Relaxed structures from a DFT study of a vacancy of Mo beside O on S's site in free-standing monolayer 2H-MoS2

They can include metastable forms and reference structures, such as a clean host or a free molecule. Learned potentials proposed many of the starting structures, and made any amorphous part.

A slab (Mo35OS71), relaxed in r2SCAN+rVV10:
107
Lattice="19.0338 0 0 -9.5169 16.4837 0 0 0 19" pbc="T T F"
S 0.033 1.961 7.827
S 7.813 15.524 7.911
S 6.319 1.837 8.039
S 9.513 1.838 8.034
S 12.702 1.834 8.015
S 15.92 1.831 7.966
S -1.598 4.63 7.964
S 1.614 4.622 7.984
S 4.758 4.56 8.029
S 7.929 4.572 8.034
S 11.103 4.574 8.027
S 14.274 4.572 8.001
S -3.183 7.344 8.002
S 3.179 7.333 8.004
S 6.349 7.313 8.022
S 9.521 7.317 8.028
S 12.686 7.322 8.026
S -0.001 7.365 7.979
S -4.761 10.075 8.027
S -1.594 10.089 8.011
S 1.58 10.084 8.003
S 4.75 10.062 8.001
S 7.941 10.064 8.009
S 11.107 10.072 8.028
S -6.318 12.798 8.038
S -3.173 12.824 8.026
S -0.009 12.829 8.016
S 3.15 12.815 7.997
S 6.321 12.798 7.989
S 9.515 12.842 8.008
S -1.59 15.575 8.029
S 1.572 15.573 8.017
S 4.701 15.552 7.985
S 3.107 1.804 8.066
S -7.967 15.537 8.087
S -4.776 15.569 8.052
Mo 14.326 2.733 9.547
Mo -1.454 2.779 9.472
Mo 1.463 2.795 9.518
Mo -3.177 5.504 9.545
Mo 0.001 5.534 9.522
Mo 4.739 13.724 9.543
Mo 6.368 16.425 9.473
Mo 6.347 0.006 9.587
Mo 9.516 0.002 9.584
Mo 12.683 0.003 9.568
Mo 4.718 2.739 9.597
Mo 7.921 2.746 9.593
Mo 11.118 2.745 9.582
Mo 3.18 5.508 9.566
Mo 6.34 5.487 9.585
Mo 9.519 5.489 9.587
Mo 12.698 5.484 9.576
Mo -4.757 8.241 9.577
Mo 4.756 8.241 9.567
Mo 7.932 8.238 9.575
Mo 11.103 8.238 9.584
Mo -1.587 8.251 9.556
Mo 1.584 8.252 9.555
Mo -3.172 10.992 9.58
Mo -0.003 10.994 9.567
Mo 3.166 10.989 9.559
Mo 6.338 10.971 9.551
Mo 9.516 11 9.569
Mo 12.689 10.977 9.593
Mo -4.746 13.729 9.595
Mo -1.587 13.739 9.582
Mo 1.582 13.737 9.569
Mo 7.891 13.744 9.556
Mo -7.906 13.754 9.551
Mo -6.368 16.437 9.659
O -0.007 2.127 10.592
S 16.006 1.796 11.037
S 7.968 15.543 11.017
S 3.051 1.848 11.136
S 6.32 1.834 11.147
S 9.524 1.834 11.14
S 12.737 1.833 11.121
S -1.563 4.582 11.07
S 1.555 4.606 11.097
S 4.74 4.577 11.14
S 7.928 4.577 11.145
S 11.115 4.573 11.139
S 14.306 4.555 11.112
S -3.163 7.321 11.118
S -0.002 7.334 11.106
S 3.165 7.336 11.121
S 6.34 7.327 11.131
S 9.515 7.324 11.139
S 12.695 7.315 11.135
S -4.752 10.065 11.141
S -1.581 10.071 11.125
S 1.585 10.076 11.117
S 4.753 10.073 11.116
S 7.927 10.08 11.12
S 11.09 10.075 11.14
S -6.345 12.822 11.142
S -3.162 12.814 11.146
S 0.003 12.82 11.13
S 3.17 12.818 11.118
S 6.319 12.8 11.096
S 9.509 12.86 11.104
S -1.581 15.569 11.141
S 1.592 15.568 11.131
S 4.781 15.565 11.085
S -7.863 15.584 11.173
S -4.72 15.556 11.155

A slab (Mo35OS71, net moment 2 μB), relaxed in r2SCAN+rVV10:
107
Lattice="19.0338 0 0 -9.5169 16.4837 0 0 0 19" pbc="T T F"
S 0.038 2.059 7.797
S 3.175 1.876 8.008
S -1.599 4.638 8.006
S 4.787 4.598 8.049
S 1.629 4.672 7.993
S -0.003 7.382 8.021
S 3.185 7.357 8.045
S -4.743 15.572 8.029
S 6.361 1.843 8.068
S 9.539 1.837 8.08
S 12.727 1.827 8.076
S 15.952 1.789 8.062
S 7.953 4.578 8.077
S 11.123 4.569 8.082
S 14.291 4.556 8.061
S -3.181 7.341 8.053
S 6.359 7.327 8.073
S 9.53 7.315 8.084
S 12.696 7.312 8.078
S -4.766 10.073 8.072
S -1.602 10.096 8.058
S 1.574 10.093 8.056
S 4.746 10.065 8.067
S 7.933 10.056 8.081
S 11.104 10.06 8.087
S -6.356 12.814 8.056
S -3.19 12.833 8.076
S -0.016 12.832 8.066
S 3.144 12.812 8.066
S 6.3 12.774 8.074
S 9.487 12.807 8.077
S 4.714 15.538 8.071
S 7.826 15.48 8.068
S -1.579 15.578 8.067
S 1.577 15.569 8.074
S -8.247 15.756 8.525
Mo -1.412 2.793 9.513
Mo 1.527 2.831 9.493
Mo 6.348 0.005 9.618
Mo 9.517 0.004 9.632
Mo 3.272 0.063 9.587
Mo 7.944 2.75 9.631
Mo 11.135 2.741 9.636
Mo 14.345 2.726 9.615
Mo 4.751 2.77 9.602
Mo -3.167 5.503 9.6
Mo 0.011 5.545 9.553
Mo 3.194 5.526 9.593
Mo 6.357 5.496 9.625
Mo 9.535 5.486 9.638
Mo 12.715 5.477 9.631
Mo -4.754 8.241 9.627
Mo 4.757 8.241 9.622
Mo 7.938 8.231 9.637
Mo 11.115 8.228 9.64
Mo -1.588 8.258 9.604
Mo 1.582 8.258 9.601
Mo -6.342 10.987 9.635
Mo -3.184 10.996 9.624
Mo -0.015 10.999 9.618
Mo 3.156 10.985 9.623
Mo 6.325 10.954 9.632
Mo 9.511 10.976 9.642
Mo 11.104 13.641 9.631
Mo -1.596 13.749 9.625
Mo 1.569 13.735 9.628
Mo 4.721 13.708 9.629
Mo 7.863 13.683 9.643
Mo -4.79 13.76 9.621
Mo 6.34 16.392 9.615
Mo 3.162 16.48 9.631
O 0.039 2.111 10.57
S -8.302 15.828 10.59
S 16.038 1.8 11.11
S 3.084 1.882 11.123
S -1.536 4.583 11.113
S 1.575 4.604 11.111
S -0.001 7.336 11.148
S 6.332 1.843 11.169
S 9.534 1.834 11.189
S 12.748 1.831 11.182
S 4.754 4.587 11.166
S 7.94 4.576 11.189
S 11.13 4.568 11.192
S 14.322 4.551 11.173
S -3.157 7.323 11.168
S 3.162 7.333 11.166
S 6.343 7.32 11.185
S 9.528 7.314 11.195
S 12.709 7.309 11.189
S -4.756 10.07 11.187
S -1.595 10.078 11.173
S 1.568 10.073 11.172
S 4.736 10.057 11.186
S 7.926 10.056 11.195
S 11.11 10.061 11.192
S -6.347 12.828 11.203
S -3.192 12.836 11.171
S -0.019 12.823 11.182
S 3.141 12.807 11.189
S 6.288 12.768 11.193
S 9.492 12.817 11.2
S 4.727 15.545 11.18
S 7.817 15.477 11.194
S -4.771 15.591 11.184
S -1.592 15.578 11.184
S 1.577 15.566 11.188

A slab (Mo35OS71, net moment 4 μB), relaxed in r2SCAN+rVV10:
107
Lattice="19.0338 0 0 -9.5169 16.4837 0 0 0 19" pbc="T T F"
S 0.002 1.949 7.822
S 3.141 1.827 8.034
S 15.896 1.825 8.037
S -1.605 4.614 7.99
S 1.605 4.615 7.989
S 4.766 4.573 8.04
S 14.267 4.572 8.04
S -3.181 7.336 8.03
S 3.18 7.336 8.029
S 0 7.36 8.004
S -4.758 10.07 8.046
S -1.588 10.087 8.036
S 1.586 10.087 8.036
S 4.756 10.069 8.046
S -6.325 12.808 8.039
S -3.163 12.822 8.049
S -0.001 12.831 8.049
S 3.161 12.822 8.049
S 6.322 12.807 8.039
S -4.731 15.558 8.04
S 4.729 15.557 8.041
S 6.335 1.837 8.062
S 9.517 1.837 8.069
S 12.699 1.836 8.063
S 7.933 4.573 8.065
S 11.101 4.573 8.065
S 6.348 7.319 8.054
S 9.517 7.318 8.062
S 12.685 7.319 8.054
S 7.932 10.066 8.057
S 11.1 10.066 8.057
S 9.516 12.829 8.06
S -7.928 15.573 8.113
S -1.581 15.576 8.06
S 1.58 15.576 8.06
S 7.92 15.568 8.11
Mo -1.472 2.778 9.514
Mo 1.477 2.779 9.512
Mo 0 5.523 9.542
Mo 6.346 0.003 9.614
Mo 9.516 0.005 9.621
Mo 12.687 0.003 9.615
Mo 4.724 2.75 9.6
Mo 7.923 2.747 9.623
Mo 11.111 2.746 9.623
Mo 14.31 2.749 9.601
Mo 3.177 5.501 9.578
Mo 6.339 5.489 9.611
Mo 9.517 5.49 9.621
Mo 12.695 5.488 9.611
Mo 15.856 5.5 9.578
Mo -4.756 8.239 9.601
Mo -1.585 8.248 9.581
Mo 1.584 8.248 9.581
Mo 4.755 8.239 9.601
Mo 7.929 8.237 9.614
Mo 11.104 8.237 9.614
Mo -6.339 10.98 9.606
Mo -3.17 10.988 9.601
Mo -0.001 10.994 9.597
Mo 3.168 10.988 9.601
Mo 6.337 10.979 9.606
Mo 9.516 10.989 9.612
Mo -7.894 13.705 9.608
Mo -4.749 13.732 9.605
Mo -1.584 13.74 9.61
Mo 1.582 13.739 9.61
Mo 4.747 13.73 9.605
Mo 7.891 13.703 9.608
Mo -6.316 16.468 9.587
Mo 6.315 16.463 9.589
O -0.001 2.036 10.537
S -7.975 15.597 11.026
S 7.974 15.595 11.024
S 3.059 1.83 11.116
S 15.976 1.828 11.116
S -1.555 4.577 11.105
S 1.555 4.577 11.104
S -3.16 7.321 11.144
S 0 7.326 11.128
S 3.159 7.322 11.145
S -1.583 10.069 11.15
S 1.581 10.068 11.15
S 6.312 1.838 11.167
S 9.517 1.835 11.178
S 12.722 1.838 11.168
S 4.734 4.575 11.156
S 7.923 4.578 11.175
S 11.111 4.578 11.175
S 14.3 4.574 11.156
S 6.335 7.322 11.165
S 9.517 7.324 11.173
S 12.698 7.322 11.165
S -4.751 10.066 11.16
S 4.749 10.065 11.161
S 7.927 10.071 11.166
S 11.106 10.071 11.166
S -6.322 12.807 11.17
S -3.166 12.815 11.163
S -0.001 12.818 11.163
S 3.164 12.815 11.163
S 6.32 12.805 11.171
S 9.516 12.836 11.162
S -4.757 15.562 11.166
S -1.588 15.569 11.172
S 1.586 15.569 11.173
S 4.754 15.561 11.166

A slab (Mo35OS71, charge +1, net moment 1 μB), relaxed in r2SCAN+rVV10:
107
Lattice="19.0338 0 0 -9.5169 16.4837 0 0 0 19" pbc="T T F"
S -0.001 1.952 7.843
S 3.115 1.821 8.03
S 6.324 1.838 8.039
S 9.516 1.839 8.045
S 12.708 1.838 8.04
S 15.918 1.82 8.035
S -1.606 4.627 7.991
S 1.605 4.628 7.99
S 4.759 4.569 8.027
S 7.929 4.571 8.043
S 11.103 4.571 8.043
S 14.273 4.568 8.027
S -3.182 7.339 8.017
S 3.181 7.34 8.018
S 6.346 7.314 8.036
S 9.516 7.311 8.04
S 12.686 7.313 8.035
S -0.001 7.367 7.994
S -4.758 10.068 8.026
S -1.589 10.09 8.019
S 1.588 10.09 8.02
S 4.757 10.068 8.028
S 7.93 10.057 8.028
S 11.101 10.056 8.027
S -6.319 12.793 8.011
S -3.167 12.824 8.023
S 0 12.834 8.028
S 3.166 12.824 8.025
S 6.317 12.794 8.015
S 9.516 12.818 8.004
S -7.925 15.53 8.028
S 7.93 15.532 8.038
S -4.756 15.565 8.025
S -1.586 15.579 8.034
S 1.585 15.579 8.035
S 4.757 15.565 8.028
Mo -1.46 2.788 9.517
Mo 1.457 2.787 9.513
Mo -0.001 5.536 9.54
Mo 6.336 0.007 9.588
Mo 9.516 0.006 9.595
Mo 12.695 0.007 9.589
Mo 4.713 2.74 9.587
Mo 7.918 2.745 9.6
Mo 11.114 2.745 9.6
Mo 14.319 2.74 9.589
Mo 3.179 5.506 9.57
Mo 6.337 5.484 9.595
Mo 9.516 5.485 9.601
Mo 12.695 5.484 9.594
Mo 15.853 5.506 9.57
Mo 4.758 8.241 9.586
Mo 7.93 8.232 9.593
Mo 11.102 8.232 9.592
Mo 14.274 8.241 9.585
Mo -1.586 8.254 9.569
Mo 1.585 8.254 9.57
Mo -3.174 10.994 9.581
Mo -0.001 10.999 9.579
Mo 3.172 10.994 9.582
Mo 6.347 10.976 9.584
Mo 9.516 10.989 9.576
Mo 12.685 10.976 9.582
Mo -7.902 13.727 9.552
Mo -4.756 13.731 9.577
Mo -1.589 13.743 9.586
Mo 1.587 13.743 9.587
Mo 4.754 13.731 9.581
Mo 7.901 13.728 9.554
Mo -6.371 16.447 9.582
Mo 6.37 16.446 9.59
O -0.002 2.126 10.611
S 3.047 1.827 11.106
S 6.308 1.834 11.148
S 12.723 1.834 11.149
S 15.984 1.829 11.111
S -1.56 4.596 11.101
S 1.558 4.594 11.1
S 4.734 4.569 11.143
S 14.298 4.569 11.143
S -3.165 7.331 11.133
S -0.001 7.339 11.122
S 3.164 7.33 11.134
S 6.339 7.319 11.148
S 12.693 7.319 11.147
S -4.758 10.072 11.14
S -1.586 10.079 11.134
S 1.584 10.078 11.134
S 4.756 10.072 11.141
S 7.936 10.071 11.143
S 11.097 10.07 11.141
S -6.34 12.815 11.132
S -3.174 12.822 11.141
S -0.001 12.826 11.141
S 3.171 12.822 11.143
S 6.339 12.816 11.135
S 9.517 12.845 11.109
S -7.977 15.58 11.061
S -4.766 15.561 11.135
S -1.593 15.573 11.146
S 1.589 15.573 11.147
S 4.761 15.561 11.138
S 7.966 15.579 11.075
S 9.516 1.834 11.155
S 7.923 4.573 11.157
S 11.109 4.573 11.156
S 9.516 7.32 11.153

A slab (Mo35OS71, charge +1, net moment 1 μB), relaxed in r2SCAN+rVV10:
107
Lattice="19.0338 0 0 -9.5169 16.4837 0 0 0 19" pbc="T T F"
S 0.033 2.033 7.813
S 3.175 1.858 7.999
S -1.604 4.628 8.004
S 4.783 4.597 8.038
S 1.626 4.673 7.985
S -3.182 7.336 8.041
S -0.004 7.377 8.009
S 3.186 7.355 8.037
S -1.601 10.091 8.042
S 1.578 10.092 8.043
S -6.354 12.797 8.029
S -0.013 12.832 8.049
S -4.736 15.57 8.009
S -1.577 15.579 8.05
S 6.359 1.848 8.056
S 9.537 1.84 8.065
S 12.721 1.832 8.065
S 15.935 1.8 8.066
S 7.949 4.58 8.066
S 11.117 4.571 8.07
S 14.283 4.557 8.053
S 6.357 7.326 8.064
S 9.526 7.314 8.072
S 12.692 7.309 8.066
S -4.765 10.063 8.055
S 4.75 10.067 8.056
S 7.931 10.054 8.07
S 11.102 10.051 8.073
S -3.19 12.83 8.058
S 3.151 12.816 8.052
S 6.303 12.777 8.062
S 9.496 12.797 8.055
S 7.856 15.497 8.068
S 1.58 15.572 8.058
S 4.732 15.55 8.065
S -8.195 15.712 8.457
Mo -1.443 2.791 9.526
Mo 1.491 2.827 9.482
Mo 0.007 5.543 9.547
Mo 6.348 0.007 9.6
Mo 9.518 0.006 9.616
Mo 12.68 0.001 9.617
Mo 3.283 0.053 9.572
Mo 7.943 2.749 9.619
Mo 11.129 2.743 9.625
Mo 14.331 2.73 9.614
Mo 4.74 2.767 9.592
Mo -3.172 5.502 9.592
Mo 3.194 5.52 9.585
Mo 6.353 5.495 9.616
Mo 9.531 5.486 9.629
Mo 12.708 5.477 9.622
Mo -4.755 8.236 9.614
Mo 4.758 8.243 9.613
Mo 7.936 8.23 9.628
Mo 11.113 8.225 9.628
Mo -1.589 8.254 9.591
Mo 1.581 8.257 9.59
Mo -3.185 10.992 9.607
Mo -0.014 10.999 9.602
Mo 3.158 10.988 9.611
Mo 6.331 10.959 9.623
Mo 9.511 10.975 9.629
Mo 12.692 10.979 9.618
Mo 11.114 13.622 9.609
Mo -1.596 13.749 9.607
Mo 1.571 13.737 9.612
Mo 4.726 13.714 9.619
Mo 7.875 13.698 9.617
Mo -4.799 13.756 9.597
Mo 6.344 16.413 9.63
S -8.326 15.833 10.521
O 0.034 2.12 10.581
S 16.009 1.819 11.129
S 3.08 1.859 11.105
S -1.543 4.589 11.113
S 1.57 4.599 11.103
S -0.002 7.336 11.14
S 6.331 1.844 11.156
S 9.53 1.833 11.178
S 12.734 1.83 11.176
S 4.75 4.585 11.159
S 7.936 4.575 11.179
S 11.123 4.569 11.184
S 14.313 4.559 11.168
S -3.158 7.323 11.159
S 3.161 7.333 11.155
S 6.342 7.32 11.178
S 9.526 7.314 11.187
S 12.706 7.309 11.18
S -4.754 10.065 11.173
S -1.595 10.078 11.158
S 1.569 10.075 11.159
S 4.738 10.061 11.176
S 7.926 10.057 11.186
S 11.11 10.057 11.18
S -6.345 12.82 11.184
S -3.195 12.835 11.151
S -0.018 12.824 11.165
S 3.144 12.81 11.176
S 6.302 12.783 11.179
S 9.499 12.819 11.18
S 4.722 15.549 11.173
S 7.827 15.498 11.185
S -4.766 15.581 11.161
S -1.59 15.576 11.167
S 1.577 15.567 11.173

A slab (Mo35OS71, charge +1, net moment 1 μB), relaxed in r2SCAN+rVV10:
107
Lattice="19.0338 0 0 -9.5169 16.4837 0 0 0 19" pbc="T T F"
S 0.039 2.054 7.795
S 3.173 1.849 8.007
S -1.604 4.636 7.996
S 4.785 4.596 8.039
S 1.63 4.677 7.983
S -3.183 7.339 8.042
S -0.004 7.382 8.008
S 3.186 7.356 8.037
S -1.602 10.094 8.048
S 1.577 10.094 8.045
S -6.359 12.801 8.05
S -4.744 15.566 8.029
S 6.358 1.845 8.062
S 9.536 1.837 8.07
S 12.718 1.828 8.066
S 15.932 1.801 8.052
S 7.95 4.578 8.069
S 11.117 4.569 8.073
S 14.282 4.558 8.051
S 6.359 7.325 8.065
S 9.529 7.313 8.076
S 12.692 7.309 8.07
S -4.767 10.066 8.064
S 4.751 10.067 8.057
S 7.936 10.054 8.075
S 11.104 10.053 8.083
S -3.194 12.831 8.07
S -0.015 12.833 8.055
S 3.151 12.816 8.056
S 6.312 12.783 8.068
S 9.497 12.799 8.076
S 4.726 15.546 8.066
S 7.858 15.504 8.071
S -1.58 15.578 8.059
S 1.579 15.571 8.063
S -8.225 15.725 8.516
Mo -1.444 2.792 9.508
Mo 1.486 2.829 9.479
Mo 0.008 5.546 9.542
Mo 6.346 0.007 9.61
Mo 9.517 0.005 9.623
Mo 12.681 0 9.622
Mo 3.281 0.053 9.595
Mo 7.943 2.748 9.623
Mo 11.13 2.742 9.628
Mo 14.333 2.728 9.609
Mo 4.738 2.768 9.595
Mo -3.171 5.502 9.589
Mo 3.197 5.521 9.584
Mo 6.353 5.494 9.617
Mo 9.531 5.485 9.632
Mo 12.709 5.476 9.624
Mo -4.754 8.235 9.619
Mo 4.759 8.242 9.613
Mo 7.937 8.227 9.631
Mo 11.113 8.223 9.635
Mo -1.588 8.255 9.593
Mo 1.581 8.258 9.59
Mo -3.186 10.991 9.616
Mo -0.014 10.999 9.607
Mo 3.16 10.988 9.613
Mo 6.331 10.958 9.624
Mo 9.512 10.972 9.64
Mo 12.692 10.977 9.632
Mo 11.11 13.62 9.635
Mo -1.596 13.748 9.616
Mo 1.572 13.737 9.618
Mo 4.728 13.714 9.622
Mo 7.877 13.694 9.642
Mo -4.801 13.754 9.615
Mo 6.35 16.41 9.614
O 0.036 2.119 10.568
S -8.301 15.82 10.588
S 16.017 1.815 11.114
S 3.081 1.864 11.112
S -1.541 4.584 11.103
S 1.569 4.602 11.099
S -0.001 7.335 11.139
S 6.329 1.846 11.161
S 9.532 1.834 11.182
S 12.738 1.83 11.177
S 4.75 4.586 11.161
S 7.936 4.574 11.182
S 11.125 4.568 11.186
S 14.317 4.555 11.166
S -3.156 7.319 11.16
S 3.162 7.333 11.155
S 6.341 7.319 11.179
S 9.525 7.311 11.191
S 12.708 7.305 11.184
S -4.752 10.06 11.182
S -1.593 10.076 11.163
S 1.571 10.074 11.161
S 4.739 10.06 11.177
S 7.923 10.052 11.19
S 11.111 10.052 11.191
S -6.344 12.813 11.205
S -3.192 12.832 11.163
S -0.016 12.823 11.172
S 3.146 12.81 11.179
S 6.296 12.774 11.186
S 9.496 12.808 11.202
S 7.833 15.488 11.189
S -4.762 15.58 11.178
S -1.589 15.576 11.175
S 1.579 15.567 11.179
S 4.734 15.551 11.173

A slab (Mo35OS71, charge +1, net moment 3 μB), relaxed in r2SCAN+rVV10:
107
Lattice="19.0338 0 0 -9.5169 16.4837 0 0 0 19" pbc="T T F"
S 0.021 2.048 7.801
S 3.174 1.877 8.008
S -1.604 4.64 8.004
S 4.783 4.594 8.047
S 1.623 4.665 7.992
S -3.181 7.342 8.05
S -0.003 7.38 8.019
S 3.183 7.352 8.044
S -6.352 12.805 8.045
S 6.299 12.773 8.05
S -4.738 15.576 8.026
S 6.359 1.844 8.064
S 9.532 1.838 8.074
S 12.715 1.833 8.073
S 15.927 1.805 8.055
S 7.947 4.577 8.073
S 11.115 4.569 8.076
S 14.282 4.566 8.054
S 6.353 7.32 8.068
S 9.525 7.31 8.078
S 12.694 7.311 8.072
S 7.928 10.043 8.075
S 11.106 10.047 8.077
S -4.763 10.07 8.065
S -1.598 10.097 8.055
S 1.578 10.093 8.054
S 4.749 10.062 8.064
S -3.188 12.835 8.072
S -0.012 12.835 8.063
S 3.151 12.815 8.065
S 9.49 12.778 8.056
S 4.719 15.54 8.051
S 7.873 15.508 8.142
S -1.577 15.58 8.064
S 1.581 15.574 8.07
S -8.231 15.73 8.51
Mo -1.421 2.799 9.517
Mo 1.521 2.823 9.494
Mo 6.35 0.007 9.615
Mo 9.52 0.007 9.628
Mo 12.688 0 9.626
Mo 3.278 0.066 9.583
Mo 7.94 2.749 9.628
Mo 11.125 2.742 9.632
Mo 14.33 2.742 9.611
Mo 4.749 2.768 9.601
Mo -3.174 5.504 9.598
Mo 0.007 5.543 9.553
Mo 3.19 5.52 9.592
Mo 6.352 5.493 9.623
Mo 9.529 5.484 9.635
Mo 12.708 5.479 9.627
Mo -4.756 8.24 9.622
Mo 4.757 8.238 9.62
Mo 7.932 8.222 9.633
Mo 11.112 8.222 9.634
Mo -1.588 8.258 9.601
Mo 1.583 8.257 9.6
Mo -3.183 10.996 9.62
Mo -0.01 11.002 9.615
Mo 3.162 10.985 9.621
Mo 6.33 10.958 9.628
Mo 9.511 10.96 9.632
Mo 12.691 10.98 9.627
Mo 7.866 13.638 9.624
Mo 11.101 13.615 9.618
Mo 1.574 13.741 9.625
Mo 4.738 13.717 9.623
Mo -4.793 13.761 9.615
Mo -1.594 13.751 9.621
Mo 6.29 16.431 9.612
O 0.022 2.097 10.565
S -8.298 15.803 10.568
S 16.004 1.814 11.115
S 3.085 1.878 11.123
S -1.543 4.585 11.115
S 1.57 4.597 11.111
S -0.001 7.336 11.148
S 7.877 15.519 11.09
S 6.332 1.843 11.169
S 9.528 1.835 11.188
S 12.736 1.837 11.177
S 4.751 4.584 11.166
S 7.935 4.575 11.187
S 11.123 4.569 11.189
S 14.312 4.562 11.173
S -3.159 7.325 11.165
S 3.161 7.33 11.165
S 6.339 7.315 11.185
S 9.524 7.31 11.192
S 12.706 7.309 11.186
S 7.924 10.046 11.189
S -4.756 10.069 11.183
S -1.593 10.08 11.17
S 1.572 10.074 11.17
S 4.741 10.057 11.184
S 11.11 10.052 11.186
S -6.349 12.821 11.195
S -3.192 12.837 11.166
S -0.014 12.827 11.179
S 3.151 12.812 11.182
S 6.297 12.777 11.199
S 9.493 12.793 11.192
S 4.732 15.545 11.19
S -4.768 15.593 11.179
S -1.589 15.579 11.181
S 1.582 15.572 11.184

A slab (Mo35OS71, charge +1, net moment 5 μB), relaxed in r2SCAN+rVV10:
107
Lattice="19.0338 0 0 -9.5169 16.4837 0 0 0 19" pbc="T T F"
S 0.008 2.014 7.806
S 15.892 1.829 8.04
S 3.156 1.862 8.024
S -1.607 4.621 8.016
S 1.61 4.641 8.004
S 4.776 4.585 8.049
S 3.18 7.349 8.044
S -0.004 7.373 8.024
S -1.594 10.095 8.046
S 1.58 10.093 8.043
S -6.332 12.795 8.026
S 6.301 12.784 8.033
S 4.722 15.546 8.031
S -4.718 15.559 8.008
S 6.354 1.835 8.063
S 9.524 1.835 8.07
S 12.695 1.83 8.069
S 7.94 4.576 8.07
S 11.107 4.573 8.073
S 14.273 4.575 8.061
S -3.181 7.344 8.051
S 6.351 7.321 8.062
S 9.521 7.315 8.072
S 12.688 7.318 8.068
S -4.76 10.068 8.058
S 4.752 10.066 8.053
S 7.929 10.051 8.063
S 11.105 10.055 8.068
S -3.177 12.827 8.063
S -0.007 12.832 8.051
S 3.154 12.817 8.052
S 9.494 12.793 8.05
S 7.901 15.533 8.136
S -1.572 15.573 8.056
S 1.579 15.571 8.059
S -8.196 15.712 8.495
Mo -1.487 2.773 9.518
Mo 1.494 2.809 9.514
Mo 3.31 0.026 9.579
Mo 9.52 0.002 9.621
Mo 7.934 2.746 9.623
Mo 11.113 2.744 9.627
Mo 14.302 2.742 9.606
Mo 4.748 2.758 9.6
Mo -3.17 5.512 9.598
Mo 0.002 5.536 9.56
Mo 3.18 5.517 9.589
Mo 6.345 5.492 9.618
Mo 9.522 5.487 9.629
Mo 12.699 5.486 9.624
Mo -4.759 8.242 9.617
Mo 4.759 8.242 9.61
Mo 7.929 8.23 9.623
Mo 11.107 8.231 9.626
Mo -1.588 8.262 9.597
Mo 1.583 8.261 9.593
Mo -6.336 10.98 9.618
Mo -3.178 10.992 9.612
Mo -0.006 11.001 9.605
Mo 3.164 10.988 9.608
Mo 6.332 10.969 9.614
Mo 9.51 10.968 9.62
Mo 11.137 13.605 9.606
Mo -4.777 13.749 9.608
Mo -1.586 13.745 9.613
Mo 1.576 13.739 9.613
Mo 4.741 13.723 9.607
Mo 7.858 13.659 9.606
Mo -3.161 16.478 9.61
Mo 3.166 16.475 9.615
Mo 6.279 16.465 9.59
O 0.028 2.061 10.525
S -8.271 15.785 10.553
S 7.911 15.549 11.045
S 15.968 1.828 11.11
S 3.082 1.86 11.113
S -1.553 4.582 11.114
S 1.564 4.601 11.113
S -0.001 7.345 11.139
S 6.33 1.833 11.162
S 9.521 1.83 11.18
S 12.716 1.827 11.167
S 4.746 4.58 11.159
S 7.929 4.575 11.18
S 11.113 4.572 11.182
S 14.3 4.57 11.164
S -3.161 7.334 11.16
S 3.163 7.336 11.154
S 6.338 7.321 11.175
S 9.518 7.319 11.182
S 12.698 7.319 11.179
S -4.752 10.07 11.176
S -1.588 10.084 11.163
S 1.578 10.08 11.16
S 4.745 10.065 11.17
S 7.923 10.059 11.177
S 11.107 10.063 11.176
S -6.332 12.812 11.194
S -3.18 12.828 11.16
S -0.007 12.824 11.169
S 3.158 12.815 11.167
S 6.3 12.791 11.183
S 9.493 12.811 11.169
S -4.747 15.572 11.187
S -1.582 15.57 11.175
S 1.584 15.565 11.175
S 4.742 15.55 11.177
